Relaxed structures from a DFT study of an adatom of S on free-standing monolayer 2H-MoTe2

They can include metastable forms and reference structures, such as a clean host or a free molecule. Learned potentials proposed many of the starting structures, and made any amorphous part.

A slab (Mo36STe72, charge -1, net moment 1 μB), relaxed in HSE06:
109
Lattice="21.0747 0 0 -10.5374 18.2512 0 0 0 20" pbc="T T F"
Te 7.024 2.025 7.233
Te 10.542 2.024 7.229
Te 17.574 2.037 7.203
Te 0.018 2.102 7.165
Te 1.762 5.103 7.22
Te 5.27 5.073 7.228
Te 8.784 5.067 7.241
Te 12.297 5.065 7.229
Te 15.809 5.074 7.222
Te -3.512 8.114 7.228
Te -0.006 8.121 7.227
Te 3.504 8.116 7.239
Te 7.022 8.109 7.23
Te 10.538 8.113 7.234
Te 14.052 8.108 7.243
Te -5.264 11.148 7.236
Te 5.241 11.131 7.223
Te -1.757 11.153 7.242
Te 1.745 11.153 7.229
Te 12.298 11.15 7.237
Te 6.966 14.139 7.168
Te -6.997 14.178 7.226
Te -3.506 14.191 7.237
Te -0.003 14.191 7.229
Te 10.556 14.183 7.244
Te -8.759 17.227 7.241
Te -5.263 17.232 7.235
Te -1.753 17.234 7.244
Te 1.752 17.23 7.225
Te 5.263 17.218 7.204
Te 3.5 2.038 7.257
Te 14.068 2.015 7.258
Te -1.757 5.07 7.262
Te 8.764 11.158 7.259
Te 3.51 14.193 7.264
Te 8.832 17.206 7.357
Mo 7.025 0 9.022
Mo 10.551 0.002 9.021
Mo 17.472 0.048 9.004
Mo 0.127 0.193 9.021
Mo 8.785 3.03 9.019
Mo 12.288 3.043 9.017
Mo 19.335 3.005 9.019
Mo 1.723 3.1 9.018
Mo 5.278 3.056 9.019
Mo 15.851 3.059 9.015
Mo 0.02 6.108 9.021
Mo 3.515 6.087 9.019
Mo 7.019 6.086 9.019
Mo 10.549 6.085 9.019
Mo 14.054 6.067 9.02
Mo 17.54 6.099 9.021
Mo -5.257 9.123 9.023
Mo -1.758 9.119 9.023
Mo 1.739 9.134 9.022
Mo 5.265 9.12 9.021
Mo 8.773 9.11 9.021
Mo 12.293 9.123 9.023
Mo 3.5 12.136 9.024
Mo -7.012 12.158 9.026
Mo -3.513 12.166 9.025
Mo 0.004 12.171 9.024
Mo 6.955 12.164 9.022
Mo 10.553 12.157 9.025
Mo 8.674 15.001 9.024
Mo -8.72 15.176 9.028
Mo -5.256 15.2 9.026
Mo -1.749 15.197 9.024
Mo 1.731 15.218 9.023
Mo 5.306 15.211 9.022
Mo -7.008 18.241 9.023
Mo 3.518 18.201 9.017
Te 8.831 17.209 10.562
Te 3.5 2.042 10.784
Te 7.024 2.028 10.807
Te 10.543 2.026 10.809
Te 14.069 2.015 10.776
Te 17.572 2.022 10.825
Te -1.757 5.067 10.78
Te 1.763 5.101 10.819
Te 5.27 5.073 10.81
Te 8.784 5.067 10.797
Te 12.297 5.063 10.809
Te 15.809 5.068 10.816
Te -3.511 8.112 10.816
Te -0.005 8.119 10.817
Te 3.504 8.114 10.802
Te 7.021 8.107 10.811
Te 10.536 8.111 10.809
Te 14.052 8.104 10.801
Te -5.263 11.146 10.813
Te 5.242 11.129 10.823
Te 12.298 11.148 10.814
Te -1.756 11.151 10.805
Te 1.745 11.152 10.818
Te 8.762 11.155 10.787
Te -6.997 14.179 10.829
Te -3.505 14.192 10.813
Te -0.002 14.192 10.818
Te 3.512 14.195 10.783
Te 10.552 14.182 10.811
Te -8.761 17.232 10.812
Te -5.263 17.234 10.813
Te -1.751 17.237 10.801
Te 1.757 17.234 10.817
Te 5.277 17.23 10.828
Te 0.021 2.102 10.876
Te 6.969 14.138 10.88
S 8.751 17.265 12.835

A slab (Mo36STe72, charge -1, net moment 1 μB), relaxed in HSE06:
109
Lattice="21.0747 0 0 -10.5374 18.2512 0 0 0 20" pbc="T T F"
Te 0.007 2.05 7.244
Te 7.029 2.025 7.236
Te 10.533 2.025 7.233
Te 17.565 2.047 7.245
Te -1.755 5.098 7.23
Te 1.756 5.074 7.242
Te 5.267 5.069 7.238
Te 8.781 5.071 7.245
Te 12.296 5.068 7.237
Te 15.807 5.073 7.238
Te -3.514 8.114 7.242
Te 0 8.115 7.24
Te 3.512 8.114 7.247
Te 7.024 8.115 7.232
Te 10.537 8.115 7.232
Te 14.049 8.114 7.246
Te -5.265 11.15 7.234
Te -1.758 11.15 7.246
Te 1.749 11.15 7.232
Te 5.26 11.153 7.224
Te 12.3 11.152 7.227
Te -3.507 14.184 7.234
Te -0.008 14.184 7.231
Te 7.008 14.199 7.204
Te 10.555 14.199 7.206
Te -8.703 17.214 7.173
Te -5.236 17.223 7.228
Te -1.757 17.226 7.244
Te 1.722 17.224 7.224
Te 5.19 17.211 7.164
Te 3.519 2.011 7.263
Te 14.047 2.01 7.261
Te 8.781 11.174 7.258
Te -7.022 14.192 7.268
Te 3.508 14.193 7.264
Te 8.781 17.296 7.359
Mo 0.231 0.015 9.026
Mo 10.531 -0.002 9.024
Mo 17.327 0.006 9.023
Mo 5.287 3.043 9.026
Mo 8.782 3.034 9.024
Mo 12.277 3.041 9.023
Mo -1.748 3.107 9.031
Mo 1.759 3.058 9.03
Mo 15.809 3.058 9.026
Mo -3.513 6.093 9.03
Mo -0.001 6.097 9.03
Mo 3.514 6.084 9.027
Mo 7.018 6.092 9.023
Mo 10.544 6.092 9.022
Mo 14.05 6.083 9.025
Mo -5.264 9.133 9.027
Mo -1.757 9.123 9.029
Mo 1.749 9.135 9.027
Mo 5.277 9.137 9.022
Mo 8.78 9.119 9.019
Mo 12.284 9.135 9.023
Mo 3.507 12.14 9.023
Mo 14.053 12.139 9.026
Mo -3.518 12.166 9.028
Mo 0.003 12.167 9.027
Mo 6.985 12.196 9.016
Mo 10.575 12.195 9.018
Mo 8.78 15.107 9.004
Mo -5.236 15.212 9.028
Mo -1.757 15.189 9.027
Mo 1.722 15.213 9.024
Mo 5.289 15.239 9.02
Mo 12.273 15.238 9.025
Mo -6.987 18.194 9.027
Mo -3.507 18.249 9.027
Mo 3.477 18.189 9.021
Te 8.78 17.293 10.562
Te 0.008 2.045 10.818
Te 3.522 2.01 10.793
Te 7.031 2.027 10.816
Te 10.534 2.026 10.814
Te 14.045 2.007 10.787
Te 17.56 2.041 10.812
Te -1.756 5.097 10.833
Te 1.759 5.075 10.817
Te 5.27 5.07 10.813
Te 8.782 5.073 10.801
Te 12.293 5.067 10.81
Te 15.804 5.071 10.817
Te -3.515 8.115 10.816
Te 0.002 8.117 10.818
Te 3.516 8.117 10.805
Te 7.027 8.118 10.811
Te 10.534 8.117 10.811
Te 14.045 8.114 10.805
Te -5.267 11.15 10.821
Te -1.757 11.151 10.81
Te 1.753 11.153 10.82
Te 5.266 11.157 10.817
Te 8.779 11.175 10.778
Te 12.293 11.154 10.819
Te -7.026 14.192 10.787
Te -3.507 14.184 10.823
Te -0.005 14.185 10.821
Te 3.513 14.194 10.782
Te 7.024 14.205 10.826
Te 10.536 14.205 10.828
Te -5.236 17.225 10.827
Te -1.755 17.227 10.808
Te 1.725 17.225 10.823
Te -8.705 17.216 10.881
Te 5.191 17.214 10.88
S 8.783 17.194 12.836

A slab (Mo36STe72, charge -2), relaxed in HSE06:
109
Lattice="21.0747 0 0 -10.5374 18.2512 0 0 0 20" pbc="T T F"
Te 6.912 14.122 7.149
Te 17.577 2.014 7.244
Te 0.022 2.057 7.232
Te 7.033 2.037 7.278
Te 10.547 2.033 7.281
Te 14.074 2.009 7.316
Te 3.511 2.057 7.315
Te -1.756 5.044 7.323
Te 1.754 5.095 7.264
Te 5.272 5.086 7.282
Te 8.787 5.086 7.299
Te 12.297 5.077 7.275
Te 15.808 5.069 7.272
Te -3.517 8.106 7.274
Te -0.017 8.109 7.276
Te 3.491 8.112 7.295
Te 7.021 8.132 7.276
Te 10.533 8.146 7.287
Te 14.046 8.119 7.296
Te -1.762 11.143 7.293
Te 1.725 11.142 7.269
Te 5.21 11.124 7.265
Te -5.271 11.156 7.298
Te 8.746 11.219 7.338
Te 12.289 11.183 7.271
Te -6.971 14.19 7.263
Te -3.492 14.188 7.277
Te -0.007 14.184 7.277
Te 3.498 14.184 7.33
Te -5.244 17.235 7.303
Te -1.742 17.237 7.3
Te 1.754 17.227 7.267
Te 5.266 17.208 7.251
Te -8.708 17.257 7.256
Te 10.579 14.281 7.364
Te 8.842 17.139 7.45
Mo 3.536 0.007 9.077
Mo 7.045 0.021 9.073
Mo 10.567 0.007 9.07
Mo 17.466 0.043 9.053
Mo 0.195 0.131 9.076
Mo 8.788 3.039 9.069
Mo 19.331 2.965 9.069
Mo 1.712 3.106 9.069
Mo 5.299 3.069 9.07
Mo 12.291 3.056 9.066
Mo 15.866 3.054 9.064
Mo 0.023 6.099 9.07
Mo 3.5 6.079 9.07
Mo 7.017 6.112 9.069
Mo 10.557 6.106 9.068
Mo 14.052 6.07 9.068
Mo 17.537 6.093 9.069
Mo -5.256 9.119 9.071
Mo -1.768 9.107 9.072
Mo 1.718 9.133 9.071
Mo 5.255 9.12 9.071
Mo 8.762 9.134 9.069
Mo 12.293 9.156 9.071
Mo 3.469 12.107 9.073
Mo -7.029 12.18 9.075
Mo -3.505 12.172 9.074
Mo -0.002 12.161 9.073
Mo 6.869 12.214 9.072
Mo 10.587 12.2 9.074
Mo 8.538 14.893 9.078
Mo -5.228 15.176 9.077
Mo -1.747 15.189 9.074
Mo 1.711 15.223 9.072
Mo 5.318 15.197 9.072
Mo -8.605 15.289 9.08
Mo 3.515 18.183 9.065
Te 8.844 17.137 10.564
Te 14.075 2.01 10.815
Te 3.51 2.063 10.829
Te -1.758 5.042 10.818
Te 8.788 5.087 10.838
Te 3.491 8.11 10.846
Te 14.045 8.115 10.844
Te -5.27 11.153 10.85
Te 8.743 11.215 10.806
Te 3.499 14.186 10.815
Te 10.577 14.271 10.797
Te -5.242 17.236 10.849
Te -1.739 17.239 10.845
Te 7.035 2.04 10.864
Te 10.55 2.035 10.856
Te 17.575 1.997 10.883
Te 0.025 2.061 10.912
Te 1.754 5.094 10.876
Te 5.273 5.087 10.857
Te 12.298 5.075 10.859
Te 15.808 5.063 10.862
Te -3.518 8.103 10.868
Te -0.016 8.108 10.867
Te 7.022 8.131 10.863
Te 10.533 8.143 10.851
Te -1.762 11.142 10.853
Te 1.726 11.14 10.876
Te 5.211 11.123 10.879
Te 12.288 11.179 10.876
Te -6.969 14.188 10.894
Te -3.49 14.187 10.873
Te -0.005 14.185 10.869
Te 1.759 17.23 10.872
Te 5.28 17.219 10.878
Te -8.711 17.261 10.903
Te 6.911 14.12 11.001
S 8.754 17.251 12.851

A slab (Mo36STe72), relaxed in rev-vdW-DF2:
109
Lattice="21.2289 0 0 -10.6145 18.3848 0 0 0 20" pbc="T T F"
Te 0.009 2.067 7.134
Te 17.684 2.065 7.135
Te 7.061 14.281 7.134
Te 10.632 14.28 7.133
Te -8.819 17.359 7.133
Te 5.286 17.359 7.135
Te 3.537 2.042 7.183
Te 7.078 2.043 7.165
Te 10.615 2.043 7.166
Te 14.156 2.041 7.185
Te -1.769 5.102 7.189
Te 1.772 5.116 7.163
Te 5.308 5.108 7.165
Te 8.845 5.107 7.175
Te 12.383 5.107 7.166
Te 15.919 5.113 7.164
Te -3.537 8.171 7.169
Te -0.001 8.172 7.169
Te 3.537 8.173 7.177
Te 7.076 8.17 7.165
Te 10.615 8.17 7.165
Te 14.154 8.17 7.177
Te -5.305 11.234 7.168
Te -1.769 11.235 7.179
Te 1.768 11.236 7.169
Te 5.302 11.229 7.163
Te 8.845 11.238 7.183
Te 12.39 11.227 7.162
Te -7.079 14.301 7.187
Te -3.536 14.298 7.168
Te 0.001 14.298 7.169
Te 3.543 14.302 7.188
Te -5.296 17.362 7.161
Te -1.767 17.362 7.177
Te 1.763 17.362 7.164
Te 8.849 17.363 7.232
Mo 7.073 0.004 8.979
Mo 10.622 0.004 8.98
Mo 0.098 0.056 8.957
Mo 17.6 0.053 8.959
Mo 19.461 3.027 8.975
Mo 1.748 3.08 8.975
Mo 5.317 3.07 8.977
Mo 8.846 3.058 8.979
Mo 12.375 3.069 8.979
Mo 15.945 3.077 8.977
Mo 0.014 6.134 8.981
Mo 3.54 6.122 8.98
Mo 7.071 6.132 8.979
Mo 10.62 6.131 8.979
Mo 14.152 6.121 8.981
Mo 17.677 6.133 8.982
Mo -5.301 9.196 8.982
Mo -1.769 9.185 8.983
Mo 1.762 9.197 8.982
Mo 5.313 9.195 8.98
Mo 8.846 9.181 8.977
Mo 12.378 9.194 8.98
Mo 3.541 12.243 8.981
Mo 14.15 12.242 8.98
Mo -3.544 12.26 8.982
Mo 0.006 12.26 8.983
Mo 7.053 12.269 8.975
Mo 10.639 12.267 8.974
Mo 8.847 15.21 8.957
Mo -5.295 15.33 8.98
Mo -1.768 15.313 8.982
Mo 1.759 15.33 8.981
Mo 5.341 15.339 8.975
Mo 12.352 15.339 8.973
Mo -7.072 18.359 8.974
Mo 3.539 18.358 8.976
Te 8.85 17.362 10.579
Te 0.01 2.049 10.807
Te 3.535 2.041 10.769
Te 7.077 2.044 10.792
Te 10.615 2.044 10.793
Te 14.158 2.04 10.771
Te 17.685 2.048 10.808
Te -1.769 5.094 10.772
Te 1.772 5.11 10.796
Te 5.308 5.106 10.792
Te 8.845 5.107 10.783
Te 12.383 5.106 10.793
Te 15.919 5.108 10.797
Te -3.538 8.17 10.796
Te 0 8.17 10.796
Te 3.539 8.171 10.785
Te 7.077 8.171 10.792
Te 10.614 8.17 10.792
Te 14.152 8.17 10.785
Te -5.308 11.236 10.795
Te -1.769 11.235 10.787
Te 1.77 11.237 10.796
Te 5.307 11.232 10.796
Te 8.846 11.24 10.769
Te 12.385 11.231 10.795
Te -7.087 14.305 10.77
Te -3.539 14.3 10.795
Te 0.001 14.3 10.796
Te 3.55 14.306 10.772
Te 7.077 14.289 10.807
Te 10.617 14.288 10.806
Te -8.833 17.367 10.805
Te -5.302 17.365 10.795
Te -1.768 17.364 10.784
Te 1.768 17.365 10.797
Te 5.301 17.367 10.808
S 8.85 17.362 12.867

A slab (Mo36STe72, charge -1, net moment 1 μB), relaxed in rev-vdW-DF2:
109
Lattice="21.2289 0 0 -10.6145 18.3848 0 0 0 20" pbc="T T F"
Te 0.008 2.066 7.137
Te 17.684 2.065 7.135
Te 7.06 14.281 7.136
Te 10.631 14.283 7.137
Te -8.822 17.357 7.136
Te 5.284 17.358 7.134
Te 3.535 2.041 7.183
Te 7.077 2.042 7.166
Te 10.614 2.042 7.165
Te 14.157 2.04 7.183
Te -1.768 5.102 7.187
Te 1.772 5.115 7.165
Te 5.307 5.108 7.166
Te 8.845 5.107 7.174
Te 12.384 5.107 7.164
Te 15.92 5.115 7.163
Te -3.536 8.172 7.169
Te -0.001 8.172 7.169
Te 3.536 8.172 7.176
Te 7.076 8.17 7.165
Te 10.615 8.171 7.166
Te 14.155 8.172 7.175
Te -5.305 11.235 7.168
Te -1.769 11.235 7.178
Te 1.767 11.235 7.169
Te 5.301 11.229 7.165
Te 8.845 11.239 7.182
Te 12.39 11.229 7.164
Te -7.079 14.301 7.185
Te -3.537 14.297 7.168
Te 0 14.297 7.169
Te 3.543 14.301 7.188
Te -5.299 17.361 7.164
Te -1.769 17.361 7.175
Te 1.761 17.36 7.164
Te 8.845 17.364 7.245
Mo 7.075 0.003 8.977
Mo 10.617 0.004 8.976
Mo 0.103 0.06 8.961
Mo 17.585 0.06 8.96
Mo 19.458 3.029 8.974
Mo 1.75 3.078 8.973
Mo 5.315 3.069 8.975
Mo 8.847 3.058 8.975
Mo 12.375 3.069 8.974
Mo 15.945 3.077 8.972
Mo 0.011 6.135 8.978
Mo 3.541 6.124 8.977
Mo 7.071 6.132 8.976
Mo 10.621 6.13 8.975
Mo 14.151 6.124 8.976
Mo 17.681 6.134 8.978
Mo -5.3 9.196 8.979
Mo -1.768 9.186 8.98
Mo 1.762 9.196 8.98
Mo 5.312 9.192 8.977
Mo 8.844 9.183 8.975
Mo 12.38 9.192 8.976
Mo 3.538 12.243 8.979
Mo 14.154 12.244 8.978
Mo -3.544 12.259 8.98
Mo 0.006 12.259 8.98
Mo 7.054 12.267 8.973
Mo 10.635 12.268 8.972
Mo 8.843 15.202 8.96
Mo -5.296 15.326 8.978
Mo -1.768 15.313 8.979
Mo 1.759 15.326 8.978
Mo 5.338 15.34 8.974
Mo 12.357 15.337 8.973
Mo -7.075 18.361 8.973
Mo 3.538 18.357 8.973
Te 8.844 17.364 10.57
Te 3.535 2.04 10.766
Te 7.077 2.043 10.785
Te 10.615 2.043 10.786
Te 14.157 2.04 10.764
Te 0.009 2.053 10.804
Te 17.682 2.052 10.806
Te -1.769 5.095 10.768
Te 1.772 5.111 10.79
Te 5.309 5.106 10.787
Te 8.846 5.107 10.777
Te 12.384 5.106 10.786
Te 15.919 5.11 10.788
Te -3.537 8.17 10.79
Te 0 8.17 10.791
Te 3.538 8.171 10.781
Te 7.078 8.17 10.787
Te 10.614 8.171 10.785
Te 14.153 8.17 10.78
Te -5.307 11.235 10.79
Te -1.769 11.235 10.782
Te 1.769 11.235 10.791
Te 5.305 11.231 10.789
Te 8.846 11.24 10.766
Te 12.385 11.232 10.788
Te -7.085 14.304 10.768
Te -3.538 14.299 10.79
Te 0.001 14.298 10.79
Te 3.549 14.304 10.768
Te 7.072 14.287 10.805
Te 10.62 14.288 10.803
Te -8.832 17.364 10.804
Te -5.303 17.364 10.788
Te -1.768 17.363 10.78
Te 1.765 17.364 10.789
Te 5.295 17.366 10.807
S 8.857 17.362 12.866

A slab (Mo36STe72, charge -2), relaxed in rev-vdW-DF2:
109
Lattice="21.2289 0 0 -10.6145 18.3848 0 0 0 20" pbc="T T F"
Te 6.995 14.241 7.119
Te 7.078 2.044 7.23
Te 10.623 2.043 7.239
Te 17.703 2.042 7.201
Te 0.017 2.082 7.171
Te 1.769 5.128 7.224
Te 5.305 5.115 7.241
Te 12.389 5.109 7.234
Te 15.924 5.107 7.229
Te -3.539 8.166 7.231
Te -0.009 8.173 7.236
Te 3.522 8.174 7.242
Te 7.072 8.184 7.239
Te 10.613 8.191 7.237
Te 14.153 8.173 7.25
Te -1.769 11.229 7.25
Te 1.754 11.229 7.231
Te 5.275 11.216 7.227
Te 12.383 11.249 7.232
Te -7.043 14.292 7.219
Te -3.527 14.295 7.242
Te 0 14.29 7.231
Te 5.305 17.341 7.202
Te -8.789 17.365 7.204
Te -5.293 17.36 7.246
Te 1.77 17.354 7.228
Te 14.174 2.026 7.262
Te 3.528 2.056 7.269
Te -1.768 5.089 7.273
Te 8.851 5.113 7.253
Te -5.308 11.234 7.251
Te 8.824 11.275 7.275
Te 3.538 14.294 7.278
Te 10.647 14.342 7.277
Te -1.762 17.361 7.255
Te 8.905 17.298 7.385
Mo 7.082 0.017 9.049
Mo 10.637 0.002 9.048
Mo 17.597 0.048 9.026
Mo 0.188 0.149 9.043
Mo 19.48 2.996 9.044
Mo 1.713 3.113 9.043
Mo 5.33 3.075 9.046
Mo 8.844 3.052 9.047
Mo 12.387 3.07 9.044
Mo 15.968 3.073 9.041
Mo 0.021 6.142 9.048
Mo 3.528 6.136 9.047
Mo 7.07 6.142 9.046
Mo 10.632 6.146 9.046
Mo 14.156 6.113 9.047
Mo 17.669 6.137 9.048
Mo -5.292 9.184 9.05
Mo 1.751 9.199 9.05
Mo 5.288 9.187 9.048
Mo 8.84 9.196 9.046
Mo 12.379 9.205 9.048
Mo 3.518 12.214 9.05
Mo 6.974 12.306 9.047
Mo 10.65 12.275 9.048
Mo 8.664 15.053 9.045
Mo 1.737 15.327 9.049
Mo 5.371 15.314 9.046
Mo 3.55 18.33 9.042
Mo -7.064 18.369 9.049
Mo -1.779 9.177 9.05
Mo -7.077 12.269 9.051
Mo -3.532 12.256 9.051
Mo 0.006 12.259 9.051
Mo -5.294 15.3 9.052
Mo -1.753 15.302 9.051
Mo -8.727 15.364 9.051
Te 8.908 17.298 10.567
Te 14.176 2.026 10.825
Te 3.526 2.059 10.823
Te -1.768 5.084 10.821
Te 8.851 5.113 10.839
Te 14.151 8.17 10.847
Te 8.823 11.274 10.82
Te 3.542 14.298 10.821
Te 10.641 14.338 10.824
Te -1.76 17.363 10.844
Te 7.078 2.047 10.865
Te 10.625 2.045 10.854
Te 17.703 2.022 10.877
Te 0.02 2.077 10.918
Te 1.77 5.125 10.869
Te 5.306 5.114 10.852
Te 12.389 5.107 10.858
Te 15.924 5.1 10.863
Te -3.539 8.163 10.868
Te -0.008 8.171 10.863
Te 3.523 8.172 10.855
Te 7.074 8.184 10.855
Te 10.612 8.19 10.857
Te -5.308 11.233 10.851
Te -1.768 11.228 10.852
Te 1.755 11.229 10.87
Te 5.277 11.216 10.87
Te 12.381 11.248 10.866
Te -7.045 14.293 10.885
Te -3.526 14.296 10.861
Te 0.002 14.292 10.87
Te -8.796 17.37 10.896
Te -5.295 17.362 10.854
Te 1.776 17.358 10.866
Te 5.323 17.351 10.877
Te 7.001 14.244 10.976
S 8.838 17.396 12.881
